Relaxed structures: amorphous Si57La37Y6 oxynitride with 19% N

A learned potential made each cell by melting and quenching, and DFT then relaxed it at 0 K.

A cell of the glass, with its volume free (La14N12O50Si22Y2), relaxed in r2SCAN+rVV10:
100
Lattice="11.2518 0 0 0 11.2518 0 0 0 11.2518" pbc="T T T"
O 1.4 2.235 0.007
N 9.169 3.22 0
Si 5.887 4.388 0.241
O 2.04 6.827 0.252
O 3.392 0.491 0.428
O 6.937 5.553 0.389
N 7.724 1.07 0.588
O 11.194 4.241 0.714
Si 2.17 8.409 0.713
O 8.788 8.032 0.914
Si 2.069 1.197 1.068
Si 5.073 8.801 1.329
N 6.109 10.164 1.25
O 0.949 0.119 1.446
La 10.55 6.619 1.4
O 0.726 8.669 1.447
O 5.287 3.606 1.536
Si 9.851 3.557 1.54
La 2.901 4.69 1.502
O 3.424 8.94 1.64
La 5.217 1.244 1.78
O 9.405 10.785 1.991
Si 8.617 0.956 2.15
O 2.763 2.073 2.282
O 9.248 4.76 2.398
N 9.859 2.189 2.596
O 4.164 6.098 2.58
O 1.13 5.797 2.828
O 5.642 8.137 2.813
La 8.021 9.014 2.9
N 7.387 1.141 3.289
La 0.483 10.151 3.3
O 9.722 7.414 3.394
Si 5.28 6.63 3.575
O 6.577 5.722 3.862
Si 10.761 2.241 4.129
O 2.808 4.217 4.088
Si 1.387 4.964 4.153
O 4.977 0.59 4.264
O 0.677 1.138 4.252
O 0.275 3.725 4.263
La 7.871 3.868 4.25
O 9.831 10.196 4.566
Si 6.605 0.652 4.689
La 2.879 2.007 4.739
O 2.238 9.776 4.918
Si 9.4 7.093 4.954
O 4.847 7.119 5.099
O 6.874 10.289 5.092
N 7.965 7.919 5.329
O 9.389 5.535 5.402
La 4.597 9.362 5.395
O 9.829 2.326 5.474
O 1.158 5.832 5.54
N 10.684 7.972 5.743
O 6.949 1.525 5.983
Si 10.166 9.582 6.027
O 7.024 4.287 6.334
Si 7.573 9.258 6.306
Si 0.585 7.04 6.496
Si 1.807 9.712 6.487
Y 6.703 6.392 6.58
O 1.852 3.11 6.692
O 0.301 10.338 6.664
La 10.985 4.073 6.839
O 4.128 1.875 6.864
O 1.742 8.116 6.984
O 6.219 8.807 7.108
N 8.901 9.942 7.079
O 3.104 10.212 7.275
La 9.673 0.812 7.822
Si 2.969 2.597 7.782
La 6.196 2.817 7.773
N 0.075 6.257 7.891
O 8.538 6.847 8.303
O 3.902 3.84 8.4
O 5.872 5.577 8.544
O 3.344 6.384 8.727
N 2.352 1.565 8.915
Si 10.03 6.731 8.888
O 8.107 1.933 9.085
Si 4.388 5.261 9.085
N 11.23 3.235 9.165
Y 1.657 7.382 9.336
La 3.674 10.912 9.534
N 11.065 0.486 9.598
Si 0.87 1.815 9.712
O 10.644 7.974 9.772
O 5.824 0.271 10.113
O 9.976 5.547 10.084
Si 10.451 4.004 10.421
La 7.306 7.46 10.423
O 8.029 9.966 10.374
O 6.478 3.18 10.507
O 2.16 9.203 10.511
Si 7.887 2.311 10.654
O 4.484 4.887 10.705
La 10.406 10.071 11.054
Si 6.919 10.859 11.126
O 5.192 7.991 11.205

A cell of the glass, with its volume free (La14N12O50Si22Y2), relaxed in r2SCAN+rVV10:
100
Lattice="11.2065 0 0 0 11.2065 0 0 0 11.2065" pbc="T T T"
O 5.084 8.557 0.096
N 0.624 1.907 0.179
O 1.806 10.66 0.199
Si 11.005 6.136 0.259
Si 5.425 5.047 0.362
Si 8.466 9.293 0.706
Si 5.496 2.188 0.78
Si 2.607 6.113 0.805
O 9.846 10.173 0.926
O 8.699 7.688 0.959
O 2.194 7.703 1.103
O 3.981 1.936 1.418
O 9.232 2.171 1.374
Si 10.864 2.076 1.5
N 7.117 9.772 1.532
Si 5.59 9.071 1.566
N 0.12 6.38 1.949
N 2.526 4.904 2.022
O 5.656 5.057 1.959
N 6.518 2.331 2.133
O 4.641 10.225 2.233
La 2.628 0.101 2.348
O 0.131 3.436 2.358
Si 10.575 10.398 2.364
O 11.159 0.757 2.509
Si 8.112 2.752 2.482
Si 0.899 4.906 2.522
Si 1.158 7.821 2.457
O 5.555 7.811 2.624
La 7.601 6.424 2.715
N 0.625 9.38 2.731
O 8.531 4.277 2.789
La 6.731 0.117 3.284
O 9.291 10.321 3.369
La 4.436 3.735 3.538
O 2.083 7.506 3.763
O 8.428 1.96 3.94
O 0.601 5.097 4.109
O 3.141 1.883 4.388
O 8.212 7.992 4.418
O 5.942 5.569 4.638
La 4.322 7.376 4.574
Si 8.867 9.46 4.688
O 3.053 10.525 4.694
La 9.947 3.576 4.837
O 3.131 5.303 5.081
O 5.382 0.692 5.199
Si 3.772 0.664 5.301
O 8.434 5.217 5.341
O 7.765 10.452 5.322
Si 1.555 5.452 5.39
O 10.191 9.105 5.532
La 1.334 9.175 5.736
Si 6.879 4.972 5.854
O 6.428 3.426 6.136
O 0.927 6.744 6.175
O 0.993 4.231 6.326
La 9.302 7.135 6.53
La 7.685 1.226 6.584
O 3.616 8.2 6.6
O 0.447 0.005 6.828
O 3.265 0.854 6.87
O 9.626 2.646 6.925
La 1.213 2.18 7.324
O 6.751 5.744 7.272
O 8.021 8.423 7.992
O 0.035 8.926 8.049
Si 10.758 10.503 7.999
N 9.16 10.937 7.997
O 9.772 5.558 8.232
Si 3.66 8.403 8.216
La 5.372 4.134 8.429
La 1.085 5.662 8.419
Si 3.502 0.382 8.49
O 3.129 4.19 8.566
O 4.901 1.305 8.685
Si 8.096 9.884 8.711
N 3.316 9.96 8.717
O 6.715 10.791 8.776
O 7.303 2.223 8.945
O 2.443 7.513 8.909
O 4.974 7.638 8.872
O 0.389 3.456 9.026
Y 9.523 3.528 9.016
N 2.355 1.28 9.373
Si 6.313 1.015 9.463
O 0.152 10.982 9.508
La 8.505 6.899 9.874
Y 1.289 8.971 10.04
O 8.33 9.366 10.265
Si 5.111 7.189 10.428
Si 1.198 0.643 10.452
O 10.947 7.438 10.501
N 6.423 6.076 10.618
La 2.616 3.31 10.708
N 5.257 3.5 10.91
O 6.048 0.932 11.049
O 9.869 5.091 11.002
O 1.347 5.545 10.978
N 4.006 6.02 11.114

A cell of the glass, with its volume free (La14N11O51Si21Y3), relaxed in r2SCAN+rVV10:
100
Lattice="11.2377 0 0 0 11.2377 0 0 0 11.2377" pbc="T T T"
O 8.367 1.886 0.311
O 8.795 9.361 0.277
La 9.028 4.843 0.416
O 6.284 7.749 0.364
O 3.428 6.925 0.607
Si 6.912 2.519 0.806
Si 2.724 5.445 0.933
O 5.901 1.363 1.437
La 6.697 9.744 1.38
O 1.221 5.484 1.485
O 7.138 3.88 1.65
La 5.987 6.094 1.882
O 3.772 4.962 2.124
O 0.35 9.738 2.09
O 8.414 6.396 2.222
O 3.807 0.261 2.545
O 10.452 0.782 2.575
O 9.883 3.447 2.724
O 4.997 8.164 2.844
Si 5.28 0.872 2.918
La 2.818 9.324 2.958
O 7.956 1.575 3.22
Si 9.507 1.96 3.255
Si 11.204 10.723 3.344
O 8.086 8.827 3.418
O 6.153 10.855 3.459
La 0.371 4.818 3.555
Si 8.611 7.271 3.616
Si 3.754 5.013 3.776
O 5.077 2.12 3.903
O 1.434 11.113 3.9
O 5.295 5.179 4.165
O 3.001 6.445 4.175
O 2.751 3.905 4.26
N 10.114 6.87 4.346
La 2.779 1.588 4.591
O 0.649 2.726 4.577
O 10.253 10.305 4.58
O 7.481 6.673 4.683
Y 8.003 10.814 4.709
La 6.949 3.472 4.922
O 9.608 1.763 4.975
La 5.453 7.878 5.094
O 1.379 8.073 5.077
O 3.612 9.732 5.109
Si 11.199 7.3 5.507
Si 2.348 6.809 5.676
Si 10.985 2.185 5.787
O 6.834 1.001 6.043
N 0.918 5.839 5.997
O 4.132 0.678 6.495
O 0.583 1.02 6.56
O 5.35 3.081 6.621
O 8.334 9.686 6.629
Si 3.978 10.235 6.597
N 3.517 7.12 6.756
Si 5.543 1.504 6.87
O 10.738 7.985 6.904
O 5.418 9.623 6.947
N 10.658 3.346 6.958
N 7.9 4.348 6.983
La 8.355 6.869 6.994
La 10.491 10.28 7.147
O 6.05 6.573 7.224
Si 0.368 4.775 7.307
O 2.853 10.032 7.749
Si 9.291 4.049 7.871
Si 4.589 6.604 7.923
N 10.213 5.528 8.054
N 1.538 4.34 8.397
O 5.815 1.305 8.464
O 4.369 5.041 8.494
La 7.024 10.359 8.599
Y 6.364 3.87 8.663
La 1.286 1.94 8.823
O 0.717 10.71 9.022
O 8.978 0.492 9.235
O 3.423 2.819 9.216
La 0.374 7.086 9.193
Si 2.987 4.471 9.281
N 7.678 7.991 9.299
Si 2.258 10.183 9.281
N 8.857 3.372 9.389
N 4.827 7.507 9.407
O 10.174 8.976 9.437
O 2.529 6.304 9.555
O 2.801 0.286 10.017
Si 9.215 1.879 10.07
Si 6.402 7.184 10.072
N 2.258 8.813 10.225
O 6.798 5.595 10.293
Si 3.343 7.538 10.283
Si 8.995 8.244 10.326
Y 4.686 1.232 10.417
O 10.795 1.736 10.562
O 5.879 10.659 10.622
O 6.107 2.899 10.693
O 9.765 6.87 10.823
O 2.986 4.396 10.98
La 10.801 10.619 11.221

A cell of the glass, with its volume free (La14N12O50Si22Y2), relaxed in r2SCAN+rVV10:
100
Lattice="11.2169 0 0 0 11.2169 0 0 0 11.2169" pbc="T T T"
O 9.136 2.471 0.132
Si 9.094 6.046 0.223
N 7.44 6.564 0.199
O 1.099 8.957 0.267
O 6.014 8.864 0.351
La 6.81 1.433 0.482
O 1.945 6.546 0.57
O 10.033 7.312 0.714
O 5.077 10.961 0.94
N 4.956 3.002 0.961
O 1.941 2.686 1.081
La 9.759 9.553 1.112
Si 1.788 10.243 1.102
La 3.48 5.113 1.369
Si 9.31 3.323 1.523
O 0.337 10.965 1.491
N 9.229 4.978 1.573
O 8.195 0.021 1.994
O 10.755 2.766 2.142
La 3.62 1.181 2.266
O 8.053 2.672 2.414
Si 1.121 3.114 2.42
O 4.808 6.918 2.429
N 2.772 10.059 2.42
O 1.462 4.66 2.582
La 0.215 6.608 2.582
La 7.036 5.785 2.78
La 5.782 9.598 2.948
Si 7.968 1.135 3.213
O 7.686 8.152 3.32
O 10.223 8.767 3.443
N 6.331 0.927 3.562
O 1.759 2.238 3.614
Si 4.218 6.903 4.005
N 2.503 6.97 4.094
O 9.083 1.305 4.315
Si 8.883 8.658 4.358
O 4.257 11.059 4.433
N 5.121 5.572 4.583
O 4.732 8.372 4.649
La 2.401 9.509 4.615
O 8.285 5.178 4.703
O 0.129 5.869 4.757
Si 5.487 0.757 5.035
O 8.355 10.009 5.136
Si 1.582 6.24 5.366
La 9.325 3.145 5.573
O 9.014 7.598 5.569
O 4.719 2.077 5.679
La 2.38 2.564 5.83
Si 8.447 6.157 6.005
O 1.628 0.25 6.054
O 2.341 4.996 6.085
Si 5.324 5.681 6.237
N 6.371 0.152 6.385
Si 8.035 10.921 6.492
O 6.852 6.381 6.555
O 1.412 7.424 6.563
O 0.098 3.023 6.766
O 9.043 0.865 6.98
O 4.4 6.808 7.016
O 3.338 9.776 7.005
O 7.616 3.153 7.316
O 5.136 4.435 7.302
N 9.216 5.44 7.286
La 5.388 8.905 7.281
Si 2.029 10.661 7.384
Y 5.751 2.242 7.64
O 8.093 9.848 7.817
O 0.863 9.646 7.892
Si 0.974 8.017 8.054
O 2.336 3.344 8.157
Si 0.742 3.551 8.157
Y 3.015 5.53 8.235
O 0.529 5.157 8.399
O 2.429 0.525 8.539
Si 10.247 5.922 8.532
O 10.689 7.502 8.454
La 8.989 2.235 8.899
La 7.159 5.371 8.869
N 2.117 7.506 9.183
O 6.269 7.68 9.193
O 11.209 2.766 9.334
Si 8.412 10.411 9.341
O 7.349 0.45 9.554
O 4.272 1.856 9.722
O 4.541 10.443 9.653
Si 3.39 0.454 9.843
O 6.337 3.218 9.793
N 9.409 5.415 9.902
O 9.8 11.049 9.919
O 4.062 4.658 10.15
O 8.18 9.112 10.347
Si 4.828 3.269 10.527
Si 6.984 7.954 10.619
Si 2.138 7.833 10.814
La 0.327 1.4 11.091
Si 4.682 9.72 11.143
N 2.502 0.159 11.212
O 3.583 8.554 11.215

A cell of the glass, with its volume free (La14N12O50Si22Y2), relaxed in r2SCAN+rVV10:
100
Lattice="11.1872 0 0 0 11.1872 0 0 0 11.1872" pbc="T T T"
Si 5.937 1.283 0.079
O 10.776 7.277 0.116
La 8.495 7.776 0.304
N 10.12 0.919 0.359
O 2.73 3.909 0.597
Si 1.776 2.65 0.836
O 7.977 5.502 0.825
Si 3.019 6.703 0.976
O 2.738 1.257 1.094
La 5.211 9.501 1.195
O 4.41 5.861 1.367
O 3.128 8.284 1.354
La 0.46 8.791 1.537
O 9.54 9.508 1.489
O 5.841 0.993 1.687
O 7.752 2.986 1.782
O 1.662 6.229 1.763
N 0.651 2.945 2.059
La 8.582 0.406 2.18
Si 7.918 4.575 2.156
Si 3.064 0.799 2.684
O 6.937 9.795 2.743
Si 5.243 6.021 2.808
O 3.744 10.55 2.799
O 5.436 7.617 2.921
Y 5.856 2.677 3.102
N 6.475 4.909 3.051
O 1.495 0.543 3.19
O 9.182 4.795 3.169
Si 0.422 1.822 3.257
O 10.684 7.325 3.293
La 0.319 5.071 3.409
N 3.631 2.177 3.524
O 10.285 1.02 3.717
O 4.099 5.681 4.008
O 1.131 9.217 4.042
La 3.521 8.411 4.339
Si 6.723 9.688 4.345
Si 0.181 8 4.573
N 1.014 2.588 4.75
O 7.286 2.491 4.83
O 7.336 11.146 4.84
Si 2.765 2.559 4.902
O 7.699 8.484 4.921
O 5.303 9.511 5.055
La 8.14 4.686 5.393
O 1.071 6.939 5.396
O 10.28 8.826 5.509
O 10.558 4.504 5.581
Si 4.272 5.31 5.618
La 0.588 11.05 5.591
Si 7.012 1.23 5.849
N 3.268 3.908 5.891
O 2.826 1.221 5.973
O 5.38 1.408 6.088
Si 0.068 3.168 6.093
O 5.825 5.179 6.092
Si 8.8 8.31 6.065
O 3.73 6.629 6.399
O 10.178 2.011 6.513
O 2.635 9.305 6.474
N 8.777 6.783 6.746
Si 4.097 1.341 7.042
N 7.724 1.062 7.346
O 1.097 3.236 7.346
O 8.539 9.433 7.274
Si 2.672 3.63 7.541
Si 8.965 2.14 7.69
O 8.46 3.706 7.663
La 1.777 7.079 7.688
O 11.033 10.638 7.691
Si 3.559 9.551 7.786
O 4.175 11.094 7.833
La 6.252 6.764 7.933
O 4.903 8.692 8.012
Si 9.672 6.668 8.218
Si 9.882 9.699 8.243
N 3.623 2.414 8.265
O 11.032 5.795 8.386
O 2.709 4.947 8.474
O 10.439 8.179 8.451
La 6.55 10.423 8.88
O 2.544 9.48 9.051
N 9.599 1.794 9.236
O 8.532 6.41 9.347
O 5.917 5.27 9.425
O 9.138 10.218 9.605
La 2.618 0.593 9.823
La 7.798 3.979 10.13
Y 4.13 4.414 10.218
Si 9.03 0.561 10.307
N 1.122 2.36 10.461
O 6.586 8.783 10.504
O 4.854 0.21 10.571
Si 10.629 2.272 10.598
O 2.841 6.419 10.571
N 7.411 0.685 10.706
La 0.603 5.304 10.686
O 5.611 2.824 10.869
O 10.059 3.787 10.921

A cell of the glass, with its volume free (La15N12O51Si21Y3), relaxed in r2SCAN+rVV10:
102
Lattice="11.1833 0 0 0 11.1833 0 0 0 11.1833" pbc="T T T"
O 1.625 4.868 0.04
O 9.604 7.771 0.175
Si 0.668 3.635 0.413
Si 4.883 5.435 0.448
N 9.459 1.334 0.45
La 3.626 8.834 0.727
O 3.561 0.093 1.012
O 6.303 0.816 0.958
O 7.746 3.408 0.987
N 10.37 4.002 1.049
La 7.956 10.198 1.083
O 3.853 6.431 1.285
Si 9.325 2.712 1.353
O 4.903 4.084 1.392
O 1.532 2.885 1.645
Si 4.974 0.48 1.794
La 10.975 8.125 2.232
Y 2.394 4.995 2.258
O 10.366 10.542 2.311
La 1.522 0.616 2.378
O 0.589 6.096 2.375
N 8.37 5.516 2.462
Si 7.746 3.968 2.592
O 5.366 10.3 2.631
O 4.509 1.784 2.706
Si 5.024 3.336 2.85
O 8.396 8.296 2.8
O 2.117 9.126 2.88
N 9.038 2.86 3.046
Y 10.506 4.675 3.519
Si 8.296 6.815 3.507
N 6.49 3.546 3.568
O 3.95 4.187 3.769
Si 9.926 10.618 3.887
O 8.314 10.87 4.094
O 6.851 6.914 4.262
O 10.704 0.791 4.411
O 1.46 4.781 4.443
Si 2.539 8.702 4.428
La 6.465 9.235 4.398
O 9.621 6.567 4.483
O 4.063 8.052 4.503
O 10.542 9.273 4.507
N 2.071 1.522 4.802
La 7.901 1.97 4.947
Y 5.03 5.972 4.892
O 1.552 7.408 4.944
Si 0.451 1.754 5.399
O 10.732 3.085 5.57
Si 1.678 5.869 5.614
N 2.398 9.873 5.616
O 5.644 1.503 5.672
Si 2.348 0.296 6.076
La 3.703 3.09 6.063
O 5.774 4.387 6.141
O 3.162 5.689 6.262
La 10.584 8.036 6.442
O 5.777 10.109 6.478
O 8.109 8.113 6.612
O 5.63 7.185 6.702
O 0.557 5.776 6.802
Si 5.34 0.482 6.902
N 0.872 1.001 6.908
O 8.076 3.229 6.905
O 9.874 10.546 6.949
N 3.646 0.591 7.207
La 3.949 8.737 7.345
Si 6.815 4.181 7.372
Si 7.09 7.127 7.38
O 7.684 5.625 7.568
Si 10.993 0.08 7.837
La 10.115 3.999 7.944
O 1.81 8.034 8.066
O 6.344 0.697 8.158
La 7.959 10.021 8.222
O 3.11 3.515 8.402
N 5.97 3.686 8.691
O 0.848 10.343 8.66
O 10.005 8.486 8.797
O 6.886 7.795 8.904
O 10.243 0.939 9.031
La 2.128 5.88 9.187
Si 1.594 9.067 9.338
Si 4.472 3.564 9.352
O 10.679 6.059 9.538
O 4.306 7.438 9.537
La 2.716 0.988 9.642
O 8.802 3.678 9.578
O 3.033 9.788 9.695
La 7.126 1.933 10.128
Si 10.608 7.652 10.057
O 0.482 2.652 10.25
Si 5.827 7.515 10.186
O 7.942 10.78 10.214
O 4.503 2.202 10.252
O 4.071 4.84 10.317
Si 10.757 1.223 10.6
N 1.003 8.155 10.613
La 8.64 5.498 11.069
N 6.271 6.15 11.073
O 0.827 0.345 11.165
O 5.847 8.836 11.157
